Relaxed crystal structures

Li2V6O13 (C2/m), relaxed in r2SCAN:
{"group": "C2/m", "cell": {"a": 11.794, "b": 3.663, "c": 10.845, "beta": 100.44}, "sites": [["Li", "4i", 0.3977, 0, 0.8494], ["V", "4i", 0.0908, 0, 0.6123], ["V", "4i", 0.1436, 0, 0.9546], ["V", "4i", 0.2064, 0, 0.3637], ["O", "2a", 0, 0, 0], ["O", "4i", 0.0684, 0, 0.4257], ["O", "4i", 0.1123, 0, 0.8002], ["O", "4i", 0.158, 0, 0.2109], ["O", "4i", 0.2619, 0, 0.5974], ["O", "4i", 0.3192, 0, 0.9944], ["O", "4i", 0.3758, 0, 0.379]]}

NiFeV4O12 (P2/m), relaxed in r2SCAN:
{"group": "P2/m", "cell": {"a": 9.302, "b": 3.43, "c": 6.69, "beta": 110.67}, "sites": [["Ni", "1a", 0, 0, 0], ["Fe", "1e", 0.5, 0.5, 0], ["V", "2m", 0.1945, 0, 0.6611], ["V", "2n", 0.6998, 0.5, 0.6655], ["O", "2m", 0.0412, 0, 0.7339], ["O", "2n", 0.5433, 0.5, 0.7359], ["O", "2m", 0.3486, 0, 0.8865], ["O", "2n", 0.8532, 0.5, 0.8912], ["O", "2m", 0.3074, 0, 0.4323], ["O", "2n", 0.8101, 0.5, 0.4385]]}
